Relaxed point defects in CdIn4Sb4Se (R3m)

Each is one defect in a periodic cell, named by the atoms that it adds and removes. Nearby atoms may have rearranged, and its site needn't be the most stable one. Unless it was free, the lattice is the bulk crystal's, which may come from another functional.

One interstitial O atom (Cd7In28OSb28Se7, charge -2), loosely relaxed in r2SCAN+rVV10:
71
Lattice="-9.1406 -7.916 0 2.2851 -11.874 0 0 -2.6387 18.5299" pbc="T T T"
Cd -4.497 -15.747 0.015
Cd -6.801 -11.942 0.034
Cd -2.352 -11.857 0.029
Cd -4.448 -7.958 0.025
Cd 0.02 -7.791 0.026
Cd -2.361 -4.026 0.019
Cd -6.854 -19.787 0.234
Se -6.819 -16.944 0.72
Se -0.153 -13.287 0.722
Se -6.67 -9.327 0.722
Se -4.551 -13.187 0.928
Se -2.193 -9.231 0.894
Se -4.588 -5.328 0.893
Se -0.011 -5.21 0.899
O -6.846 -19.776 2.461
In -6.839 -17.66 3.245
In -7.295 -8.966 3.247
In 0.445 -12.928 3.254
In -2.461 -9.277 3.545
In -4.496 -5.077 3.54
In -4.57 -13.2 3.619
In 0.135 -5.418 3.555
Sb -6.76 -14.822 4.3
Sb -2.05 -14.288 4.294
Sb -4.851 -10.496 4.302
Sb -2.278 -6.606 4.386
Sb -0.103 -10.479 4.489
Sb -6.696 -6.517 4.471
Sb 0.013 -2.786 4.469
In -6.831 -14.513 7.104
In -2.245 -14.491 7.1
In -4.568 -10.534 7.111
In -2.278 -6.58 7.218
In -4.533 -18.434 7.278
In -0.016 -10.523 7.295
In 0.03 -2.648 7.273
Sb -6.831 -19.784 8.184
Sb -4.524 -15.783 8.171
Sb -6.8 -11.901 8.176
Sb -2.3 -11.887 8.178
Sb -4.541 -7.938 8.204
Sb 0.041 -7.871 8.2
Sb -2.279 -3.948 8.199
In -6.835 -19.785 11.013
In -4.545 -15.799 10.998
In -6.834 -11.863 11.003
In -2.272 -11.874 11.006
In -4.562 -7.913 11.029
In 0.034 -7.856 11.025
In -2.273 -3.94 11.023
Sb -2.242 -9.229 11.937
Sb -6.821 -17.145 11.961
Sb -2.264 -17.147 11.975
Sb -4.549 -13.183 11.998
Sb 0.029 -13.187 12.013
Sb -6.838 -9.243 12.015
Sb 0.028 -5.24 12.029
In -6.842 -17.148 14.799
In -2.258 -17.129 14.807
In -4.569 -13.174 14.83
In -2.264 -9.224 14.757
In 0.042 -13.192 14.866
In -6.865 -9.241 14.868
In 0.015 -5.229 14.88
Sb -4.531 -18.458 15.757
Sb -6.835 -14.531 15.777
Sb -2.274 -14.499 15.771
Sb -4.523 -10.537 15.765
Sb 0.009 -10.539 15.766
Sb -2.261 -6.616 15.76
Sb 0.024 -2.632 15.935

One interstitial O atom (Cd7In28OSb28Se7), loosely relaxed in r2SCAN+rVV10:
71
Lattice="-9.1406 -7.916 0 2.2851 -11.874 0 0 -2.6387 18.5299" pbc="T T T"
Cd -2.267 -11.881 0.005
Se 0.065 -5.245 0.73
Se -6.841 -17.156 0.834
Se -4.543 -13.204 0.839
Se 0.02 -13.2 0.833
Se -6.827 -9.221 0.834
Se -2.27 -9.237 0.821
Se -4.563 -5.277 0.856
In 0.099 -5.204 3.336
In -6.81 -17.135 3.463
In 0.018 -13.172 3.463
In -4.553 -13.149 3.472
In -6.847 -9.184 3.463
In -2.262 -9.19 3.453
In -4.533 -5.267 3.498
Sb -2.148 -6.528 4.241
Sb -6.829 -14.498 4.381
Sb -2.263 -14.499 4.382
Sb -4.549 -10.512 4.389
Sb 0.022 -10.535 4.369
Sb -6.819 -6.581 4.44
Sb 0.034 -2.618 4.386
O -4.017 -6.989 6.996
In -2.042 -6.391 7.033
In -6.908 -14.565 7.218
In -2.311 -14.554 7.202
In -4.67 -10.677 7.209
In -0.184 -10.557 7.182
In -0.037 -2.606 7.222
In -4.834 -18.488 7.257
Sb -4.593 -15.858 8.172
Sb -6.951 -11.943 8.185
Sb -2.38 -11.933 8.183
Sb 2.056 -11.88 8.197
Sb -0.057 -7.955 8.201
Sb -2.293 -3.902 8.215
Sb -4.998 -8.117 8.256
In -6.885 -19.785 11.023
In -4.597 -15.816 11.001
In -6.869 -11.862 11.016
In -2.295 -11.865 11.01
In -4.538 -7.868 11.047
In -0.014 -7.893 11.037
In -2.286 -3.933 11.04
Sb -6.844 -9.221 11.942
Sb -6.861 -17.153 11.965
Sb -2.291 -17.117 11.97
Sb -4.571 -13.189 11.957
Sb -0.011 -13.187 11.997
Sb -2.274 -9.241 11.978
Sb 0 -5.269 11.986
In -6.857 -17.136 14.8
In -2.293 -17.132 14.801
In -4.561 -13.174 14.786
In -0.009 -13.182 14.824
In -6.864 -9.226 14.78
In -2.287 -9.225 14.81
In -0.004 -5.268 14.819
Sb -4.565 -18.473 15.741
Sb -6.833 -14.503 15.73
Sb -4.568 -10.55 15.743
Sb -2.288 -6.594 15.747
Sb 0.008 -2.637 15.75
Sb -2.284 -14.51 15.761
Sb 0.009 -10.55 15.753
Cd -4.555 -18.478 18.518
Cd -6.779 -14.48 18.495
Cd -9.125 -10.557 18.522
Cd 0.021 -10.557 18.526
Cd -4.549 -10.543 18.519
Cd -2.287 -6.6 18.522
